Relaxed structures from a DFT study of the gas-phase silylation Al(CH3)2Cl + Si2H6 → Al(SiH3)(CH3)Cl + SiH3CH3

They can include metastable forms and fragments. Learned potentials proposed many of the starting structures.

A free molecule (1 Al, 1 C, 1 Cl, 6 H and 1 Si atoms, singlet), relaxed in ωB97X-D3(BJ):
10
pbc="F F F"
Al -0.34 0.158 0.59
C -1.15 1.506 -0.543
H -0.993 2.513 -0.118
H -0.753 1.501 -1.57
H -2.242 1.357 -0.598
Cl -0.992 0.082 2.595
Si 1.342 -1.498 0.002
H 2.479 -1.465 0.965
H 1.893 -1.286 -1.366
H 0.755 -2.867 0.044

The products' complex (1 Al, 2 C, 1 Cl, 12 H and 2 Si atoms, singlet), relaxed in ωB97X-D3(BJ):
18
pbc="F F F"
Al -1.319 -0.203 -0.121
C 1.864 -0.185 1.824
H 2.895 0.115 2.072
H 1.187 0.641 2.08
H 1.592 -1.056 2.438
C -2.162 -1.258 -1.519
H -1.684 -1.099 -2.5
H -2.134 -2.336 -1.292
H -3.223 -0.972 -1.623
Cl -1.661 -0.795 1.897
Si -0.64 2.123 -0.382
H -1.798 3.035 -0.151
H -0.126 2.41 -1.753
H 0.429 2.536 0.574
Si 1.76 -0.608 0.022
H 2.631 -1.75 -0.351
H 0.382 -1.133 -0.326
H 2.005 0.534 -0.888
